Relaxed surfaces of FeRe2Ir8Ni12B6 (Fm-3m)

Miller indices refer to the conventional cell with roughly a = 10.9 Å. A slab's termination, or an adsorbate's site, needn't be the most stable one. Unless it was free, the lattice is the bulk crystal's, which may come from another functional.

A (111) slab (12 B, 2 Fe, 16 Ir, 24 Ni and 4 Re atoms, net moment 19.6 μB), relaxed in r2SCAN with the first 29 atoms held:
58
Lattice="7.7107 0 0 -3.8554 6.6777 0 0 0 26.3655" pbc="T T F"
Ir 0 4.452 6.331
Ni -1.257 2.205 6.869
Ni 1.257 2.205 6.869
Ni -2.574 4.487 6.869
Ni 2.574 4.487 6.869
Ni -1.317 6.663 6.869
Ni 1.317 6.663 6.869
Fe 0 0 6.964
Ir 3.855 2.226 7.458
B 2.085 1.204 8.495
B 5.625 1.204 8.495
B 3.855 4.27 8.495
Re 0 4.452 8.596
Ni 0 1.491 8.926
Ni -2.564 5.932 8.926
Ni 2.564 5.932 8.926
Ir 3.855 0.101 9.194
Ir 2.015 3.288 9.194
Ir 5.696 3.288 9.194
Ir 1.961 1.132 10.759
Ir 5.75 1.132 10.759
Ir 3.855 4.413 10.759
Ni 0 2.977 11.048
Ni -1.277 5.189 11.048
Ni 1.277 5.189 11.048
B 3.855 0.162 11.445
B 2.068 3.258 11.445
B 5.642 3.258 11.445
Re 0 0 11.56
Ir 3.855 2.226 12.303
Ni -1.268 2.235 13.13
Ni 1.268 2.235 13.13
Ni -2.554 4.462 13.13
Fe 0 4.452 13.106
Ni 2.554 4.462 13.13
Ni -1.285 6.658 13.13
Ni 1.285 6.658 13.13
Ir 0 0 13.971
Re 3.855 2.226 14.699
B 0 2.035 14.905
B -2.093 5.66 14.905
B 2.093 5.66 14.905
Ni -1.266 3.721 15.196
Ni 1.266 3.721 15.196
Ni 0 5.914 15.196
Ir 1.892 1.092 15.505
Ir 5.819 1.092 15.505
Ir 3.855 4.493 15.505
Ir 0 2.013 17.213
Ir -2.112 5.671 17.213
Ir 2.112 5.671 17.213
Ni 3.855 0.662 17.298
Ni 2.501 3.008 17.298
Ni 5.21 3.008 17.298
Re 0 4.452 17.302
B 1.848 1.067 17.652
B 5.863 1.067 17.652
B 3.855 4.544 17.652

A (111) slab with H2O added as an adsorbate (12 B, 2 Fe, 2 H, 16 Ir, 24 Ni, 1 O and 4 Re atoms, net moment 19.6 μB), relaxed in r2SCAN with the first 29 atoms held:
61
Lattice="7.7107 0 0 -3.8554 6.6777 0 0 0 26.3655" pbc="T T F"
Ir 0 4.452 6.331
Ni -1.257 2.205 6.869
Ni 1.257 2.205 6.869
Ni -2.574 4.487 6.869
Ni 2.574 4.487 6.869
Ni -1.317 6.663 6.869
Ni 1.317 6.663 6.869
Fe 0 0 6.964
Ir 3.855 2.226 7.458
B 2.085 1.204 8.495
B 5.625 1.204 8.495
B 3.855 4.27 8.495
Re 0 4.452 8.596
Ni 0 1.491 8.926
Ni -2.564 5.932 8.926
Ni 2.564 5.932 8.926
Ir 3.855 0.101 9.194
Ir 2.015 3.288 9.194
Ir 5.696 3.288 9.194
Ir 1.961 1.132 10.759
Ir 5.75 1.132 10.759
Ir 3.855 4.413 10.759
Ni 0 2.977 11.048
Ni -1.277 5.189 11.048
Ni 1.277 5.189 11.048
B 3.855 0.162 11.445
B 2.068 3.258 11.445
B 5.642 3.258 11.445
Re 0 0 11.56
Ir 3.855 2.226 12.303
Ni -1.27 2.236 13.13
Ni 1.271 2.24 13.134
Ni -2.551 4.458 13.134
Fe 0 4.452 13.128
Ni 2.552 4.457 13.134
Ni -1.281 6.658 13.134
Ni 1.284 6.66 13.13
Ir 0.001 0 13.964
Re 3.852 2.228 14.703
B -0.001 2.047 14.877
B -2.081 5.653 14.893
B 2.081 5.655 14.876
Ni -1.257 3.721 15.227
Ni 1.248 3.731 15.238
Ni 0.004 5.906 15.226
Ir 1.888 1.093 15.496
Ir 5.816 1.094 15.494
Ir 3.853 4.496 15.495
Ir -0.004 2.026 17.194
Ir -2.109 5.669 17.201
Ir 2.099 5.667 17.193
Ni 3.854 0.683 17.292
Ni 2.533 2.989 17.273
Ni 5.19 2.998 17.291
Re -0.024 4.466 17.441
B 1.826 1.067 17.648
B 5.882 1.056 17.645
B 3.844 4.562 17.648
O 0.229 4.321 19.673
H 0.379 3.372 19.807
H 1.083 4.755 19.822

A (111) slab with H2O added as an adsorbate (12 B, 2 Fe, 2 H, 16 Ir, 24 Ni, 1 O and 4 Re atoms, net moment 20.1 μB), relaxed in r2SCAN with the first 29 atoms held:
61
Lattice="7.7107 0 0 -3.8554 6.6777 0 0 0 26.3655" pbc="T T F"
B 1.848 1.067 6.211
B 5.862 1.067 6.211
B 3.855 4.543 6.211
Ni 3.855 0.664 6.564
Ni 2.502 3.007 6.564
Ni 5.208 3.007 6.564
Re 0 4.452 6.554
Ir 0 2.014 6.65
Ir -2.112 5.671 6.65
Ir 2.112 5.671 6.65
Ir 1.89 1.091 8.359
Ir 5.821 1.091 8.359
Ir 3.855 4.495 8.359
Ni -1.267 3.721 8.661
Ni 1.267 3.721 8.661
Ni 0 5.914 8.661
B 0 2.034 8.963
B -2.094 5.661 8.963
B 2.094 5.661 8.963
Re 3.855 2.226 9.162
Ir 0 0 9.904
Ni -1.277 2.24 10.732
Ni 1.277 2.24 10.732
Ni -2.554 4.452 10.732
Fe 0 4.452 10.732
Ni 2.554 4.452 10.732
Ni -1.277 6.664 10.732
Ni 1.277 6.664 10.732
Ir 3.855 2.226 11.56
Re 0.003 0.001 12.307
B 3.855 0.162 12.421
B 2.068 3.257 12.422
B 5.64 3.256 12.417
Ni -0.001 2.97 12.8
Ni -1.284 5.192 12.799
Ni 1.277 5.189 12.806
Ir 1.969 1.137 13.111
Ir 5.744 1.13 13.11
Ir 3.849 4.408 13.11
Ir 5.74 3.314 14.644
Ir 3.855 0.051 14.663
Ir 1.972 3.312 14.664
Ni 0 1.472 14.913
Ni -2.582 5.942 14.911
Ni 2.564 5.932 14.938
B 2.102 1.213 15.36
B 5.602 1.217 15.36
B 3.854 4.243 15.36
Re -0.003 4.45 15.455
Ir 3.855 2.226 16.335
Fe 0 -0.001 16.901
Ni -1.249 2.193 16.941
Ni -2.583 4.5 16.938
Ni 1.23 2.202 16.969
Ni 2.534 4.489 16.991
Ni -1.335 6.642 16.964
Ni 1.301 6.633 16.991
Ir 0.005 4.454 17.759
H -0.862 3.211 19.992
O -0.639 4.151 19.993
H -1.491 4.607 19.999

A (111) slab with NH3 added as an adsorbate (12 B, 2 Fe, 3 H, 16 Ir, 1 N, 24 Ni and 4 Re atoms, net moment 19.1 μB), relaxed in r2SCAN with the first 29 atoms held:
62
Lattice="7.7107 0 0 -3.8554 6.6777 0 0 0 26.3655" pbc="T T F"
Ir 0 4.452 6.331
Ni -1.257 2.205 6.869
Ni 1.257 2.205 6.869
Ni -2.574 4.487 6.869
Ni 2.574 4.487 6.869
Ni -1.317 6.663 6.869
Ni 1.317 6.663 6.869
Fe 0 0 6.964
Ir 3.855 2.226 7.458
B 2.085 1.204 8.495
B 5.625 1.204 8.495
B 3.855 4.27 8.495
Re 0 4.452 8.596
Ni 0 1.491 8.926
Ni -2.564 5.932 8.926
Ni 2.564 5.932 8.926
Ir 3.855 0.101 9.194
Ir 2.015 3.288 9.194
Ir 5.696 3.288 9.194
Ir 1.961 1.132 10.759
Ir 5.75 1.132 10.759
Ir 3.855 4.413 10.759
Ni 0 2.977 11.048
Ni -1.277 5.189 11.048
Ni 1.277 5.189 11.048
B 3.855 0.162 11.445
B 2.068 3.258 11.445
B 5.642 3.258 11.445
Re 0 0 11.56
Ir 3.855 2.226 12.306
Ni -1.269 2.239 13.13
Ni 1.269 2.239 13.13
Ni -2.551 4.459 13.13
Fe 0 4.452 13.129
Ni 2.552 4.459 13.13
Ni -1.282 6.658 13.13
Ni 1.282 6.658 13.13
Ir 0 0 13.963
Re 3.855 2.227 14.709
B 0 2.051 14.88
B -2.08 5.653 14.88
B 2.08 5.653 14.88
Ni -1.264 3.722 15.22
Ni 1.264 3.723 15.22
Ni 0 5.911 15.22
Ir 1.89 1.092 15.493
Ir 5.82 1.092 15.493
Ir 3.855 4.496 15.494
Ir 0 2.036 17.193
Ir -2.091 5.66 17.193
Ir 2.092 5.66 17.193
Ni 3.855 0.695 17.281
Ni 2.529 2.992 17.281
Ni 5.182 2.992 17.281
Re 0 4.451 17.501
B 1.829 1.056 17.641
B 5.882 1.056 17.641
B 3.855 4.568 17.641
N 0.001 4.452 19.676
H -0.827 3.973 20.014
H 0.831 3.974 20.012
H 0.001 5.409 20.012
